Relaxed structures: In0.3125Ga0.6875N/In0.125Al0.875N on ZnO(0001)

Each layer is strained to the substrate's lattice, and an alloy is one quasirandom cell.

A superlattice of the two layers (Al20Ga15In13N48), relaxed in r2SCAN:
96
Lattice="6.456 0 0 -3.228 5.5911 0 0 0 31.2637" pbc="T T T"
N 3.238 3.615 0.517
N 1.723 0.95 0.577
N 4.732 0.966 0.604
N -0.015 3.732 0.774
Ga 3.212 1.873 1.305
In 0.014 1.811 1.425
In 1.665 4.646 1.442
In -1.669 4.661 1.484
N 3.126 1.939 3.321
N 0.097 1.909 3.579
N 1.636 4.549 3.563
N -1.627 4.654 3.628
Ga 1.655 0.947 4.149
In 4.789 0.95 4.171
Ga 0.014 3.736 4.185
Ga 3.221 3.696 4.195
N 1.747 0.884 6.096
N 0.017 3.834 6.131
N 3.237 3.708 6.177
N 4.756 0.878 6.277
In 0.045 1.861 6.839
Ga 3.23 1.858 6.849
Ga 1.621 4.646 6.832
Ga -1.595 4.666 6.776
N 3.22 1.861 8.791
N -1.617 4.667 8.754
N 1.622 4.654 8.8
N 0.005 1.85 8.96
Ga 4.816 0.928 9.446
Ga -0.007 3.743 9.409
Ga 3.239 3.717 9.395
Ga 1.639 0.919 9.451
N 3.243 3.628 11.327
N -0.019 3.754 11.305
N 1.712 0.968 11.378
N 4.74 0.988 11.398
In 0.012 1.881 12.146
Ga 3.21 1.884 12.074
In 1.625 4.642 12.143
In -1.628 4.655 12.204
N 3.117 1.953 14.058
N 0.091 1.941 14.314
N 1.615 4.554 14.274
N -1.626 4.662 14.35
Ga 1.653 0.961 14.871
In 4.781 0.96 14.872
Ga 3.209 3.707 14.916
Ga 0.006 3.761 14.949
N 1.777 0.882 16.818
N 3.226 3.715 16.903
N 0.006 3.89 16.904
N 4.697 0.877 16.986
Al -1.624 4.693 17.445
In 0.029 1.854 17.481
Al 3.22 1.867 17.541
Al 1.629 4.678 17.495
N -1.757 4.757 19.334
N 1.743 4.736 19.37
N 3.212 1.871 19.455
N 0 1.725 19.59
Al 4.836 0.918 20.045
In -0.016 3.774 20.035
Al 3.226 3.752 20.001
Al 1.609 0.92 20.063
N 4.828 0.913 21.942
N 3.23 3.73 21.901
N 1.623 0.91 21.953
N -0.004 3.726 22.147
Al -0.004 1.836 22.535
Al 3.228 1.866 22.483
Al 1.632 4.656 22.54
Al -1.636 4.654 22.55
N -0.003 1.846 24.427
N 3.226 1.876 24.356
N -1.641 4.654 24.41
N 1.636 4.655 24.402
Al 1.638 0.922 24.93
Al 4.812 0.92 24.931
Al -0.001 3.748 24.928
Al 3.224 3.716 24.972
N 1.752 0.865 26.783
N 4.698 0.863 26.784
N -0.002 3.875 26.816
N 3.223 3.714 26.856
In -0.004 1.841 27.413
Al 3.225 1.847 27.43
Al -1.625 4.679 27.396
Al 1.618 4.68 27.405
N 3.225 1.858 29.334
N -1.751 4.745 29.276
N 1.741 4.746 29.291
N -0.005 1.708 29.523
Al 3.227 3.729 29.893
Al 1.63 0.919 29.965
Al 4.817 0.924 29.979
In -0.01 3.764 29.964

A superlattice of the two layers (Al21Ga17In10N48), relaxed in r2SCAN:
96
Lattice="6.456 0 0 -3.228 5.5911 0 0 0 31.2637" pbc="T T T"
N 0.103 1.892 0.712
N 3.139 1.924 0.663
N 1.646 4.54 0.703
N -1.628 4.646 0.753
Ga 1.64 0.923 1.37
In 4.829 0.921 1.401
Ga 0.018 3.725 1.351
Ga 3.227 3.708 1.414
N 1.724 0.871 3.328
N 0.012 3.827 3.327
N 3.232 3.713 3.406
N 4.758 0.87 3.513
Ga -1.597 4.656 4.015
In 0.037 1.867 4.092
Ga 3.22 1.851 4.071
Ga 1.612 4.638 4.072
N 3.215 1.855 6.036
N -1.618 4.658 6.01
N 1.614 4.645 6.055
N 0 1.846 6.222
Ga 1.637 0.913 6.716
Ga 4.809 0.921 6.709
Ga -0.011 3.738 6.688
Ga 3.234 3.71 6.661
N 3.237 3.626 8.611
N -0.022 3.75 8.593
N 1.707 0.963 8.659
N 4.734 0.982 8.674
In 0.005 1.874 9.44
Ga 3.207 1.88 9.368
In 1.62 4.64 9.449
In -1.631 4.652 9.503
N 3.118 1.947 11.379
N 0.086 1.938 11.616
N 1.612 4.557 11.594
N -1.626 4.662 11.668
Ga 1.643 0.962 12.195
In 4.783 0.961 12.22
Ga 3.208 3.707 12.236
Ga 0.005 3.753 12.274
N 1.741 0.903 14.156
N 3.225 3.714 14.233
N 0.006 3.85 14.24
N 4.733 0.901 14.337
In 0.033 1.857 14.915
Ga -1.628 4.69 14.853
Ga 1.632 4.673 14.908
Ga 3.215 1.872 14.962
N -1.753 4.755 16.833
N 1.743 4.738 16.87
N 0.003 1.726 17.039
N 3.216 1.872 16.964
Al 4.844 0.923 17.539
In -0.014 3.768 17.534
Al 3.228 3.753 17.502
Al 1.606 0.924 17.555
N 3.233 3.735 19.419
N 1.62 0.916 19.463
N 4.836 0.92 19.453
N -0.001 3.729 19.662
Al 3.23 1.869 20.009
Al -0.001 1.842 20.069
Al -1.632 4.66 20.077
Al 1.634 4.662 20.067
N 3.229 1.878 21.896
N 1.639 4.661 21.945
N 0 1.85 21.975
N -1.637 4.66 21.952
Al 1.643 0.926 22.49
Al 4.814 0.925 22.49
Al 3.228 3.719 22.525
Al 0.002 3.753 22.482
N 1.757 0.87 24.357
N 4.701 0.868 24.357
N 3.227 3.714 24.424
N 0.002 3.878 24.382
In 0 1.846 24.994
Al 3.23 1.849 25.028
Al -1.621 4.681 24.974
Al 1.622 4.682 24.982
N -1.745 4.745 26.864
N 1.746 4.746 26.877
N 3.231 1.859 26.965
N 0 1.718 27.112
Al 3.233 3.748 27.521
Al 1.618 0.91 27.585
Al 4.842 0.914 27.6
In -0.004 3.771 27.568
N 3.239 3.727 29.442
N 1.632 0.9 29.489
N 4.835 0.909 29.52
N -0.003 3.727 29.683
Al 3.216 1.869 30.045
Al 0.024 1.842 30.086
Al 1.638 4.631 30.101
Al -1.628 4.651 30.119
